Relaxed structures from a DFT study of Al on Cu's site paired with one Cu vacancy in CuAl2 (I4/mcm)

They can include metastable forms and reference structures, such as a clean host or a free molecule. Learned potentials proposed many of the starting structures, and made any amorphous part.

A periodic cell (Al65Cu30), relaxed in r2SCAN:
95
Lattice="0 12.0034 0 -12.0034 0 0 -6.0017 6.0017 9.5986" pbc="T T T"
Al -9.957 1.029 0.013
Al -7.075 2.157 0.004
Al -11.008 3.949 0.01
Al -8.065 5.001 0.007
Al -6.977 8.027 0.001
Cu -2.986 3.015 1.199
Cu -11.992 5.989 1.199
Cu -6.015 5.987 1.198
Cu -9.017 8.988 1.199
Cu -2.981 8.983 1.199
Cu -11.989 12.016 1.199
Al -6.022 12.023 1.199
Al -11.004 2.063 2.39
Al -12.94 3.957 2.408
Al -7.031 3.955 2.385
Al -9.952 5.005 2.388
Al -3.965 5.047 2.4
Al -8.054 6.942 2.409
Al -2.041 6.941 2.404
Al -11.053 8.036 2.4
Al -5.033 8.029 2.401
Al -6.988 9.87 2.439
Al -12.948 9.959 2.405
Al -3.866 11.017 2.437
Al -9.954 11.052 2.405
Al -2.025 12.978 2.397
Al -8.159 13.079 2.393
Al -5.023 2.148 2.455
Cu -9.02 3.034 3.564
Cu -2.977 3.01 3.61
Cu -12.001 6.005 3.607
Cu -6.004 5.995 3.601
Cu -9.027 8.998 3.608
Cu -2.993 8.979 3.606
Cu -12.002 12.009 3.601
Cu -6.008 12.005 3.563
Al -5.056 3.946 4.808
Al -11.038 3.964 4.804
Al -8.053 5.047 4.793
Al -14.047 5.054 4.817
Al -9.957 6.947 4.814
Al -3.957 6.947 4.801
Al -12.961 8.04 4.814
Al -6.958 8.051 4.808
Al -11.066 9.954 4.805
Al -5.05 9.959 4.785
Al -14.046 11.04 4.803
Al -8.061 11.069 4.782
Al -3.951 12.947 4.791
Al -9.957 12.981 4.791
Al -12.934 14.061 4.802
Al -6.972 14.051 4.769
Cu -12.006 6.003 6.015
Cu -6.004 6.003 5.998
Cu -15.012 8.996 6
Cu -9.011 9.01 5.998
Cu -12.004 12.004 5.998
Cu -6.003 12.005 5.982
Cu -14.999 14.998 5.998
Cu -8.996 15.012 5.996
Al -9.959 5.049 7.211
Al -15.95 5.054 7.189
Al -14.052 6.972 7.227
Al -8.051 6.958 7.189
Al -11.071 8.061 7.214
Al -5.048 8.053 7.203
Al -12.982 9.957 7.204
Al -6.948 9.956 7.183
Al -15.968 11.037 7.192
Al -9.954 11.066 7.191
Al -14.062 12.933 7.195
Al -8.041 12.96 7.182
Al -11.04 14.046 7.193
Al -5.054 14.046 7.18
Al -12.948 15.954 7.204
Al -6.947 15.96 7.195
Cu -12.004 6.006 8.433
Cu -5.995 6.003 8.396
Cu -15.038 9.019 8.432
Cu -8.998 9.026 8.389
Cu -12.009 12.002 8.396
Cu -6.005 12 8.389
Cu -15.014 14.978 8.387
Cu -8.979 14.996 8.39
Al -14.151 17.025 9.541
Al -9.871 6.988 9.557
Al -6.943 8.053 9.588
Al -11.052 9.954 9.592
Al -8.037 11.053 9.596
Al -15.96 12.939 9.589
Al -9.96 12.948 9.591
Al -6.942 14.044 9.593
Al -11.018 15.869 9.559
Al -17.05 15.968 9.596
Al -8.03 17.036 9.595

A periodic cell (Al65Cu30), relaxed in r2SCAN:
95
Lattice="0 12.0034 0 -12.0034 0 0 -6.0017 6.0017 9.5986" pbc="T T T"
Al -9.972 0.989 0.013
Al -11.049 3.961 0.008
Al -5.045 3.962 0.001
Al -8.049 5.042 0.005
Al -9.955 6.937 -0.001
Cu -9.026 3.026 1.244
Cu -2.989 3.014 1.198
Cu -12.003 6.005 1.199
Cu -6.003 5.997 1.198
Cu -9.017 8.991 1.198
Cu -2.988 8.989 1.198
Cu -12.003 12.006 1.199
Al -6.031 12.013 1.21
Al -11.007 2.058 2.418
Al -5.028 2.15 2.445
Al -12.939 3.955 2.397
Al -7.032 3.957 2.417
Al -9.95 5.008 2.415
Al -3.963 5.049 2.404
Al -8.054 6.943 2.398
Al -2.043 6.943 2.401
Al -11.053 8.037 2.406
Al -5.032 8.03 2.396
Al -12.95 9.957 2.401
Al -3.868 11.021 2.44
Al -9.949 11.057 2.391
Al -2.026 12.978 2.401
Al -6.989 9.865 2.45
Al -8.159 13.103 2.501
Cu -2.973 3.009 3.607
Cu -11.991 5.989 3.606
Cu -6.017 5.987 3.601
Cu -9.028 8.995 3.607
Cu -2.993 8.977 3.606
Cu -11.993 12.011 3.599
Cu -6.016 12.016 3.574
Al -10.995 3.949 4.797
Al -5.038 3.958 4.811
Al -14.035 5.043 4.812
Al -8.067 5.007 4.788
Al -9.959 6.948 4.819
Al -3.953 6.939 4.803
Al -12.954 8.042 4.814
Al -6.971 8.039 4.804
Al -11.055 9.963 4.797
Al -5.056 9.954 4.79
Al -14.051 11.046 4.805
Al -8.056 11.06 4.798
Al -9.951 13.009 4.795
Al -3.961 12.96 4.789
Al -12.935 14.057 4.806
Al -6.976 14.075 4.798
Cu -8.994 15.008 5.934
Cu -12.004 5.998 6.014
Cu -6.006 6.003 5.999
Cu -15.012 8.996 5.997
Cu -9.012 9.008 6.003
Cu -12.001 12.002 5.997
Cu -6.001 12.004 5.991
Cu -14.995 14.998 6.002
Al -15.959 5.046 7.195
Al -9.955 5.034 7.193
Al -8.058 6.947 7.191
Al -14.049 6.954 7.208
Al -5.059 8.047 7.192
Al -11.062 8.051 7.215
Al -12.969 9.962 7.189
Al -6.954 9.959 7.19
Al -15.968 11.047 7.184
Al -9.947 11.071 7.194
Al -14.054 12.942 7.197
Al -8.044 12.972 7.171
Al -11.025 14.051 7.177
Al -5.059 14.054 7.187
Al -12.938 15.946 7.207
Al -6.962 15.956 7.179
Cu -12.005 6.003 8.436
Cu -6.002 6 8.395
Cu -15.032 9.013 8.392
Cu -8.997 9.023 8.392
Cu -12.005 12.006 8.394
Cu -6.004 12.003 8.394
Cu -15.012 14.978 8.391
Cu -8.98 14.995 8.381
Al -14.159 17.029 9.548
Al -9.866 6.975 9.559
Al -13.011 8.149 9.57
Al -6.941 8.054 9.596
Al -8.049 11.063 9.592
Al -9.962 12.956 9.591
Al -12.966 14.041 9.596
Al -6.952 14.042 9.593
Al -11.013 15.878 9.556
Al -17.062 15.956 9.592
Al -8.031 17.029 9.595

A periodic cell (Al65Cu30), relaxed in r2SCAN:
95
Lattice="0 12.0034 0 -12.0034 0 0 -6.0017 6.0017 9.5986" pbc="T T T"
Cu -9.03 3.029 1.192
Cu -2.973 3.028 1.193
Cu -12.004 6.002 1.196
Cu -6.002 6.002 1.192
Cu -9.031 8.976 1.193
Cu -2.974 8.974 1.193
Cu -12.004 12.004 1.192
Al -6.002 12.004 1.425
Al -11.056 2.042 2.404
Al -5.013 2.202 2.424
Al -12.94 3.966 2.405
Al -6.999 3.99 2.394
Al -9.967 5.066 2.405
Al -3.961 5.054 2.404
Al -8.043 6.95 2.404
Al -2.037 6.938 2.405
Al -11.068 8.038 2.405
Al -5.005 8.013 2.393
Al -6.991 9.802 2.424
Al -12.952 9.963 2.404
Al -9.992 11.007 2.394
Al -3.801 11.014 2.424
Al -8.204 12.993 2.424
Al -2.012 13 2.394
Cu -9.014 3.028 3.609
Cu -2.975 3.012 3.609
Cu -12.004 6.002 3.621
Cu -6.002 6.002 3.605
Cu -9.029 8.992 3.609
Cu -2.991 8.977 3.609
Cu -12.004 12.004 3.605
Al -5.06 10.021 4.728
Al -7.985 11.061 4.728
Al -4.019 12.946 4.728
Al -6.945 13.987 4.728
Al -5.047 3.947 4.814
Al -11.052 3.969 4.831
Al -14.037 5.05 4.831
Al -8.05 5.059 4.809
Al -3.953 6.945 4.809
Al -9.97 6.954 4.831
Al -12.956 8.035 4.831
Al -6.957 8.057 4.814
Al -11.061 9.955 4.809
Al -14.059 11.049 4.814
Al -9.949 12.959 4.814
Al -12.946 14.052 4.809
Cu -6.002 12.004 5.906
Cu -6.002 6.002 6.003
Cu -15.017 8.994 5.997
Cu -9.012 9.015 5.997
Cu -12.004 12.004 6.003
Cu -14.996 14.993 5.997
Cu -8.991 15.013 5.997
Cu -12.004 6.002 6.055
Al -15.944 5.048 7.197
Al -9.969 5.047 7.232
Al -14.039 6.957 7.232
Al -8.063 6.956 7.197
Al -11.049 8.037 7.232
Al -5.07 8.071 7.188
Al -12.957 9.943 7.197
Al -6.96 9.986 7.153
Al -15.988 11.046 7.152
Al -9.935 11.072 7.188
Al -14.072 12.935 7.188
Al -8.02 12.962 7.152
Al -5.044 14.022 7.152
Al -11.05 14.065 7.197
Al -6.934 15.937 7.188
Al -12.959 15.971 7.233
Cu -6.002 6.002 8.392
Cu -15.026 9.016 8.387
Cu -8.99 9.024 8.387
Cu -12.004 12.004 8.392
Cu -6.002 12.004 8.369
Cu -15.018 14.983 8.387
Cu -8.982 14.992 8.387
Cu -12.005 6.002 8.525
Al -15.962 6.966 9.594
Al -9.897 6.989 9.595
Al -12.991 8.11 9.594
Al -6.943 8.056 9.582
Al -17.06 9.971 9.585
Al -11.04 9.959 9.594
Al -14.058 11.063 9.582
Al -8.034 11.058 9.585
Al -15.974 12.949 9.585
Al -9.95 12.944 9.581
Al -12.967 14.048 9.594
Al -6.947 14.035 9.585
Al -11.016 15.898 9.595
Al -17.065 15.951 9.582
Al -14.112 17.018 9.596
Al -8.047 17.042 9.594

A periodic cell (Al65Cu30), relaxed in r2SCAN:
95
Lattice="0 12.0034 0 -12.0034 0 0 -6.0017 6.0017 9.5986" pbc="T T T"
Al -9.96 0.962 -0.001
Al -5.04 3.956 -0.001
Al -2.046 11.04 -0.001
Cu -9.019 3.016 1.201
Cu -2.985 3.015 1.2
Cu -12.004 6.001 1.205
Cu -6.003 6.001 1.2
Cu -9.02 8.986 1.201
Cu -2.986 8.985 1.2
Cu -12.005 12.002 1.2
Al -6.003 12.003 1.19
Al -11.065 2.059 2.406
Al -5.013 2.139 2.446
Al -12.948 3.976 2.419
Al -6.973 3.964 2.396
Al -9.979 5.057 2.419
Al -3.943 5.062 2.405
Al -8.062 6.94 2.405
Al -2.026 6.945 2.418
Al -11.06 8.025 2.419
Al -5.032 8.038 2.396
Al -12.944 9.943 2.406
Al -6.992 9.863 2.447
Al -9.967 11.033 2.396
Al -3.864 11.012 2.447
Al -8.142 12.993 2.447
Al -2.039 12.972 2.396
Cu -9.017 3.025 3.609
Cu -2.977 3.013 3.608
Cu -6.003 6.001 3.599
Cu -9.028 8.988 3.608
Cu -2.989 8.977 3.609
Cu -12.005 12.002 3.599
Cu -6.003 12.003 3.56
Cu -12.005 6 3.659
Al -11.063 4.017 4.832
Al -5.032 3.961 4.808
Al -13.989 5.06 4.831
Al -8.061 5.065 4.797
Al -10.021 6.942 4.832
Al -3.944 6.937 4.797
Al -12.946 7.984 4.832
Al -6.972 8.042 4.808
Al -11.069 9.944 4.797
Al -5.053 9.95 4.789
Al -14.045 11.033 4.809
Al -8.055 11.052 4.789
Al -9.964 12.972 4.808
Al -3.95 12.952 4.788
Al -12.94 14.061 4.797
Al -6.952 14.056 4.789
Cu -6.003 6.001 5.998
Cu -15 8.981 5.999
Cu -9.024 8.996 5.999
Cu -12.004 12.003 5.998
Cu -6.002 12.003 5.983
Cu -14.985 15.008 5.999
Cu -9.008 15.023 5.999
Al -15.95 5.045 7.196
Al -10.007 5.066 7.196
Al -14.002 6.937 7.197
Al -8.058 6.957 7.196
Al -11.069 7.998 7.196
Al -5.054 8.045 7.192
Al -12.96 9.947 7.196
Al -6.957 9.96 7.184
Al -15.963 11.048 7.184
Al -9.96 11.054 7.192
Al -14.049 12.951 7.192
Al -8.045 12.957 7.185
Al -5.048 14.045 7.185
Al -11.049 14.059 7.196
Al -12.94 16.008 7.196
Al -6.951 15.96 7.192
Cu -12.005 6 8.383
Cu -6.003 6.001 8.398
Cu -15.032 9.007 8.391
Cu -8.998 9.028 8.39
Cu -12.004 12.003 8.398
Cu -6.003 12.003 8.392
Cu -15.01 14.976 8.39
Cu -8.977 14.998 8.39
Al -9.875 6.991 9.542
Al -12.994 8.131 9.543
Al -11.015 15.875 9.542
Al -14.134 17.015 9.542
Al -6.949 8.053 9.596
Al -17.059 9.965 9.595
Al -14.056 11.056 9.596
Al -8.04 11.055 9.595
Al -15.968 12.95 9.595
Al -9.953 12.949 9.596
Al -12.967 14.047 9.598
Al -6.95 14.04 9.595
Al -17.059 15.953 9.596

A periodic cell (Al65Cu30), relaxed in r2SCAN:
95
Lattice="0 12.0034 0 -12.0034 0 0 -6.0017 6.0017 9.5986" pbc="T T T"
Al -3.904 0.952 0.005
Al -11.074 3.959 -0.001
Al -2.057 5.054 0.004
Al -9.977 6.96 0.005
Cu -2.999 3.002 1.208
Cu -9.032 3.053 1.182
Cu -12.026 6.009 1.205
Cu -5.995 6.045 1.18
Cu -9.024 9.001 1.206
Cu -2.998 8.998 1.189
Cu -12.003 11.978 1.185
Al -6.182 12.102 1.28
Al -11.125 2.023 2.342
Al -6.892 4 2.302
Al -12.96 3.972 2.406
Al -9.976 5.107 2.38
Al -3.943 5.06 2.399
Al -8.04 6.969 2.396
Al -2.053 6.95 2.399
Al -11.059 8.04 2.41
Al -5.031 8.046 2.391
Al -12.965 9.947 2.388
Al -9.987 11.019 2.398
Al -3.896 11.03 2.418
Al -2.034 12.967 2.402
Al -5.004 2.112 2.496
Al -6.98 9.882 2.455
Al -8.904 2.821 3.519
Cu -2.958 3.008 3.617
Cu -12.008 6.005 3.609
Cu -6.001 6.004 3.589
Cu -9.028 9.004 3.612
Cu -2.994 8.981 3.593
Cu -12.005 11.982 3.592
Cu -5.951 11.975 3.616
Al -11.057 3.984 4.815
Al -4.994 3.994 4.803
Al -14.039 5.053 4.823
Al -8.05 5.098 4.793
Al -3.949 6.947 4.794
Al -9.974 6.964 4.822
Al -12.972 8.03 4.804
Al -6.973 8.043 4.808
Al -11.082 9.923 4.822
Al -5.044 9.934 4.798
Al -14.046 11.03 4.793
Al -8.021 11.044 4.803
Al -3.921 12.943 4.824
Al -12.929 14.048 4.8
Al -9.994 12.838 4.867
Al -6.78 14.024 4.893
Cu -8.978 14.986 5.929
Cu -12.005 6.008 6.027
Cu -5.996 5.999 5.993
Cu -15.014 8.996 5.986
Cu -9.009 9.005 6.011
Cu -12.026 11.993 6.003
Cu -5.986 11.966 6.022
Cu -14.983 15.005 6.009
Al -15.957 5.047 7.207
Al -9.962 5.043 7.198
Al -8.057 6.947 7.198
Al -14.053 6.964 7.191
Al -5.063 8.046 7.187
Al -11.061 8.053 7.22
Al -6.958 9.942 7.209
Al -12.969 9.963 7.185
Al -15.958 11.05 7.198
Al -9.958 11.051 7.189
Al -14.054 12.953 7.198
Al -8.042 12.955 7.206
Al -5.042 14.039 7.211
Al -11.043 14.068 7.176
Al -6.952 15.947 7.176
Al -12.94 15.965 7.22
Cu -6 5.995 8.386
Cu -15.042 9.019 8.375
Cu -9.005 9.008 8.403
Cu -12.003 12.025 8.387
Cu -6.009 11.994 8.41
Cu -15.015 14.982 8.394
Cu -8.997 15.004 8.369
Cu -12.023 6.027 8.467
Al -12.984 8.226 9.505
Al -14.171 17.014 9.53
Al -15.964 6.983 9.593
Al -6.962 8.031 9.589
Al -11.01 10.011 9.593
Al -14.065 11.084 9.572
Al -9.951 12.969 9.573
Al -6.975 14.036 9.593
Al -12.959 14.079 9.596
Al -17.085 15.926 9.574
Al -11.02 15.951 9.582
Al -8.04 17.034 9.574

A periodic cell (Al65Cu30), relaxed in r2SCAN:
95
Lattice="0 12.0034 0 -12.0034 0 0 -6.0017 6.0017 9.5986" pbc="T T T"
Al -9.97 0.971 0.011
Al -11.046 3.957 0.011
Al -5.03 3.972 0.005
Al -8.063 5.053 0.004
Cu -2.988 3.016 1.194
Cu -12.012 6.003 1.189
Cu -5.991 6.033 1.187
Cu -9.024 8.976 1.193
Cu -2.984 8.986 1.194
Cu -12.013 11.992 1.195
Al -5.957 11.991 1.183
Cu -8.995 2.995 1.261
Al -6.854 4.019 2.327
Al -11.105 2.042 2.392
Al -5.008 2.121 2.439
Al -12.964 3.977 2.397
Al -9.989 5.079 2.389
Al -3.926 5.077 2.377
Al -8.044 6.943 2.405
Al -2.033 6.959 2.406
Al -11.062 8.041 2.396
Al -5.018 8.042 2.393
Al -12.953 9.949 2.403
Al -6.988 9.859 2.428
Al -10.039 10.964 2.398
Al -3.847 11.005 2.439
Al -8.146 12.804 2.351
Al -2.038 12.982 2.399
Cu -2.985 3.016 3.604
Cu -12.011 6.014 3.604
Cu -5.98 6.019 3.601
Cu -9.021 8.988 3.608
Cu -2.984 8.979 3.61
Cu -12.009 12.005 3.609
Cu -5.987 11.989 3.553
Al -8.846 2.954 3.674
Al -11.126 3.983 4.827
Al -5.02 3.988 4.798
Al -14.045 5.048 4.81
Al -9.984 6.979 4.815
Al -3.943 6.955 4.808
Al -6.964 8.049 4.807
Al -12.958 8.054 4.817
Al -11.066 9.947 4.823
Al -5.049 9.944 4.784
Al -14.053 11.046 4.813
Al -8.009 11.058 4.782
Al -3.972 12.944 4.783
Al -12.974 14.039 4.809
Al -8.031 5.154 4.853
Al -9.979 12.896 4.866
Cu -12.018 6.024 6.011
Cu -5.979 6 6.007
Cu -15.011 8.998 6.004
Cu -9.005 9.028 6
Cu -12.022 11.999 6.013
Cu -5.979 11.978 5.974
Cu -15.025 15 5.995
Cu -9.063 15.06 5.997
Al -8.001 13.017 7.08
Al -15.932 5.066 7.209
Al -9.961 5.077 7.206
Al -14.043 6.969 7.211
Al -8.035 6.978 7.195
Al -5.05 8.044 7.209
Al -11.059 8.062 7.209
Al -12.975 9.955 7.208
Al -6.94 9.953 7.184
Al -15.968 11.037 7.201
Al -9.94 11.088 7.21
Al -14.071 12.946 7.194
Al -5.072 14.035 7.171
Al -11.073 14.068 7.195
Al -6.959 15.943 7.179
Al -12.977 15.97 7.207
Cu -11.997 6.003 8.422
Cu -6.002 5.99 8.399
Cu -15.03 9.01 8.409
Cu -8.993 9.04 8.387
Cu -12.011 12.005 8.398
Cu -6.015 11.998 8.378
Cu -15.031 14.978 8.387
Cu -8.984 14.994 8.381
Al -9.843 6.993 9.533
Al -12.994 8.128 9.543
Al -11.016 15.854 9.54
Al -6.943 8.052 9.59
Al -8.047 11.066 9.588
Al -15.975 12.942 9.585
Al -9.947 12.954 9.574
Al -12.984 14.045 9.591
Al -6.967 14.028 9.59
Al -17.073 15.939 9.568
Al -14.139 17.02 9.553
Al -8.039 17.029 9.593

A periodic cell (Al65Cu30), relaxed in r2SCAN:
95
Lattice="0 12.0034 0 -12.0034 0 0 -6.0017 6.0017 9.5986" pbc="T T T"
Al -9.946 0.987 0.006
Al -11.026 3.961 0.029
Al -9.967 6.955 0.007
Al -0.977 8.021 0.002
Cu -8.972 3.027 1.245
Cu -2.929 3.032 1.178
Cu -11.999 6.004 1.211
Cu -5.98 6.081 1.169
Cu -9.03 9.007 1.203
Cu -2.989 8.998 1.195
Cu -11.984 11.996 1.196
Al -6.082 12.07 1.226
Al -4.935 2.202 2.336
Al -6.861 4.066 2.267
Al -11.006 2.027 2.418
Al -12.906 3.952 2.401
Al -9.934 5.031 2.416
Al -3.935 5.078 2.382
Al -8.042 6.959 2.392
Al -2.034 6.96 2.404
Al -11.067 8.033 2.414
Al -5.044 8.095 2.387
Al -12.971 9.954 2.402
Al -10.01 10.996 2.414
Al -3.906 11.041 2.414
Al -2.038 12.976 2.389
Al -7.016 9.932 2.479
Al -8.533 2.505 3.572
Cu -2.946 3.027 3.595
Cu -11.987 5.988 3.607
Cu -5.988 6.043 3.583
Cu -9.049 8.964 3.615
Cu -3.01 9.003 3.599
Cu -12.027 11.984 3.599
Al -6.458 12.461 3.691
Al -11.018 3.952 4.793
Al -5.022 3.981 4.758
Al -8.005 4.989 4.76
Al -14.036 5.059 4.805
Al -9.945 6.895 4.815
Al -3.947 6.962 4.789
Al -12.985 8.022 4.804
Al -6.967 8.06 4.809
Al -11.098 9.919 4.829
Al -5.06 9.999 4.773
Al -14.098 11.057 4.796
Al -3.983 12.993 4.775
Al -12.942 14.049 4.799
Al -8.171 10.933 4.93
Al -10.06 12.85 4.907
Cu -6.736 14.288 5.37
Cu -9.052 14.987 5.946
Cu -12.006 5.994 6.012
Cu -5.994 6.008 5.986
Cu -9.041 8.93 6.023
Cu -15.027 9.004 5.994
Cu -6.015 11.949 5.997
Cu -12.072 11.982 6.011
Cu -14.998 15.014 5.99
Al -9.964 5.032 7.189
Al -15.948 5.062 7.188
Al -8.047 6.923 7.2
Al -14.049 6.968 7.186
Al -11.072 8.043 7.216
Al -5.051 8.046 7.2
Al -6.946 9.931 7.22
Al -12.979 9.956 7.186
Al -15.979 11.048 7.19
Al -9.969 11.048 7.2
Al -14.083 12.957 7.2
Al -8.045 12.961 7.183
Al -5.042 14.02 7.226
Al -11.069 14.069 7.199
Al -12.957 15.963 7.207
Al -6.98 15.975 7.225
Cu -12.011 6.016 8.438
Cu -5.988 5.993 8.388
Cu -15.028 9.021 8.398
Cu -8.987 9.014 8.392
Cu -12.01 12.026 8.386
Cu -6.003 11.984 8.413
Cu -15.03 14.993 8.383
Cu -9.004 15 8.382
Al -12.955 8.215 9.499
Al -14.159 17.023 9.526
Al -9.866 6.969 9.556
Al -6.919 8.044 9.581
Al -10.992 10.018 9.586
Al -14.063 11.084 9.571
Al -8.04 11.072 9.59
Al -9.942 12.969 9.573
Al -12.975 14.088 9.581
Al -17.09 15.928 9.567
Al -11.018 15.927 9.578
Al -8.037 17.039 9.594

A periodic cell (Al65Cu30), relaxed in r2SCAN:
95
Lattice="0 12.0034 0 -12.0034 0 0 -6.0017 6.0017 9.5986" pbc="T T T"
Al -9.966 0.993 0.008
Cu -2.963 3.019 1.191
Cu -9.037 3.062 1.218
Cu -12.008 6.015 1.192
Cu -6.006 5.99 1.2
Cu -9.03 9.003 1.198
Cu -2.985 8.975 1.185
Cu -11.994 12.007 1.193
Al -6.059 12.027 1.19
Al -11.006 2.063 2.408
Al -4.985 2.194 2.387
Al -7.049 3.942 2.442
Al -12.933 3.963 2.395
Al -9.96 5.019 2.41
Al -3.965 5.051 2.411
Al -8.054 6.946 2.394
Al -2.041 6.944 2.397
Al -11.062 8.046 2.402
Al -5.031 8.027 2.39
Al -7 9.85 2.432
Al -12.949 9.96 2.39
Al -3.856 11.003 2.408
Al -9.912 11.094 2.395
Al -2.026 12.974 2.396
Al -8.204 13.239 2.563
Cu -2.968 3.021 3.605
Cu -11.994 5.999 3.599
Cu -6.019 5.984 3.599
Cu -9.033 8.992 3.608
Cu -2.985 8.972 3.598
Cu -11.987 12.013 3.593
Al -6.056 12.117 3.685
Al -5.107 3.894 4.801
Al -11.022 3.962 4.785
Al -14.035 5.05 4.806
Al -8.068 4.987 4.782
Al -9.964 6.944 4.816
Al -3.959 6.939 4.798
Al -12.943 8.049 4.809
Al -6.987 8.023 4.805
Al -5.026 9.874 4.827
Al -11.053 9.967 4.8
Al -14.014 11.016 4.798
Al -9.957 13.039 4.8
Al -3.835 12.971 4.845
Al -12.942 14.051 4.806
Cu -7.046 14.191 4.762
Al -8.147 11.019 4.879
Cu -9.054 15.04 5.937
Cu -12.011 6.002 6.009
Cu -6.01 5.992 5.993
Cu -14.99 8.989 5.999
Cu -9.021 8.981 6.016
Cu -11.989 12.004 6
Cu -5.964 11.968 5.999
Cu -15.008 15.023 6.001
Al -7.996 13.027 7.064
Al -6.979 15.93 7.142
Al -15.967 5.048 7.181
Al -9.967 5.04 7.193
Al -8.059 6.939 7.195
Al -14.05 6.957 7.204
Al -5.053 8.034 7.192
Al -11.065 8.051 7.219
Al -6.948 9.948 7.204
Al -12.955 9.959 7.192
Al -15.944 11.05 7.191
Al -9.917 11.093 7.207
Al -14.041 12.956 7.204
Al -5.063 14.041 7.17
Al -11.045 14.06 7.183
Al -12.952 15.952 7.206
Cu -12.012 6.009 8.427
Cu -6.004 5.987 8.386
Cu -15.03 9.014 8.384
Cu -8.995 9.022 8.395
Cu -11.998 12.006 8.396
Cu -6.006 12.005 8.39
Cu -15.022 14.98 8.389
Cu -8.988 14.988 8.371
Al -9.859 6.966 9.55
Al -14.171 17.029 9.532
Al -6.93 8.051 9.589
Al -13.015 8.166 9.566
Al -17.056 9.973 9.592
Al -11.033 9.968 9.597
Al -14.052 11.059 9.596
Al -8.047 11.069 9.58
Al -15.961 12.946 9.597
Al -9.959 12.95 9.587
Al -12.969 14.048 9.594
Al -6.963 14.037 9.564
Al -11.017 15.882 9.555
Al -17.069 15.953 9.587
Al -8.025 17.017 9.583

A periodic cell (Al65Cu30), relaxed in r2SCAN:
95
Lattice="0 12.0034 0 -12.0034 0 0 -6.0017 6.0017 9.5986" pbc="T T T"
Al -9.948 0.961 0.013
Al -6.994 2.092 0.002
Al -11.048 3.963 0.001
Cu -9.012 3.017 1.244
Cu -2.99 3.02 1.193
Cu -12.025 6.006 1.182
Cu -5.991 6.032 1.182
Cu -9.031 8.979 1.182
Cu -2.969 8.968 1.179
Cu -12.003 11.989 1.188
Al -5.949 11.964 1.336
Al -6.893 4.031 2.337
Al -11.099 2.013 2.381
Al -5.033 2.134 2.443
Al -12.954 3.965 2.398
Al -3.964 5.041 2.411
Al -9.989 5.13 2.368
Al -2.045 6.938 2.399
Al -8.031 6.966 2.399
Al -11.066 8.044 2.393
Al -5.011 8.035 2.388
Al -7.002 9.833 2.416
Al -12.949 9.95 2.4
Al -10.002 11 2.391
Al -3.797 10.999 2.421
Al -8.102 12.868 2.413
Al -2.022 12.996 2.388
Al -8.92 3.004 3.645
Cu -2.991 3.006 3.604
Cu -12.014 6.011 3.609
Cu -5.985 6.011 3.605
Cu -9.025 9.002 3.606
Cu -2.984 8.972 3.605
Cu -12.015 11.995 3.607
Cu -6.852 13.852 4.593
Al -5.043 9.994 4.732
Al -7.942 11.07 4.733
Al -4.04 12.942 4.729
Al -5.14 3.856 4.803
Al -14.044 5.041 4.82
Al -3.947 6.948 4.806
Al -10.001 6.995 4.821
Al -12.954 8.045 4.829
Al -6.959 8.057 4.813
Al -11.059 9.953 4.816
Al -14.065 11.042 4.816
Al -12.971 14.035 4.806
Al -11.132 3.992 4.85
Al -8.036 5.181 4.856
Al -9.969 12.878 4.852
Cu -5.961 11.95 5.92
Cu -12.013 6.02 6.044
Cu -5.975 5.988 6.003
Cu -15.012 8.987 6.003
Cu -9.008 9.033 5.997
Cu -12.021 11.994 6.01
Cu -15.017 14.988 5.986
Cu -9.022 15.053 5.972
Al -7.96 13.015 7.026
Al -5.07 14.01 7.128
Al -15.941 5.042 7.179
Al -9.96 5.067 7.213
Al -14.039 6.961 7.233
Al -8.044 6.974 7.201
Al -11.054 8.053 7.224
Al -5.059 8.057 7.2
Al -12.963 9.941 7.21
Al -6.949 9.969 7.16
Al -15.976 11.032 7.173
Al -9.909 11.107 7.198
Al -14.078 12.934 7.188
Al -11.053 14.065 7.183
Al -6.946 15.944 7.179
Al -12.971 15.968 7.216
Cu -5.995 5.998 8.394
Cu -15.022 9.008 8.405
Cu -8.992 9.036 8.386
Cu -12.003 12.004 8.39
Cu -6.01 11.995 8.365
Cu -15.03 14.978 8.374
Cu -8.974 14.984 8.364
Cu -11.994 5.998 8.49
Al -11.004 15.87 9.548
Al -9.868 6.988 9.559
Al -6.94 8.056 9.581
Al -11.045 9.962 9.593
Al -14.064 11.064 9.583
Al -8.046 11.059 9.583
Al -9.945 12.947 9.565
Al -15.984 12.953 9.573
Al -6.954 14.028 9.554
Al -12.972 14.057 9.583
Al -17.067 15.944 9.57
Al -14.115 17.018 9.57
Al -8.04 17.032 9.59
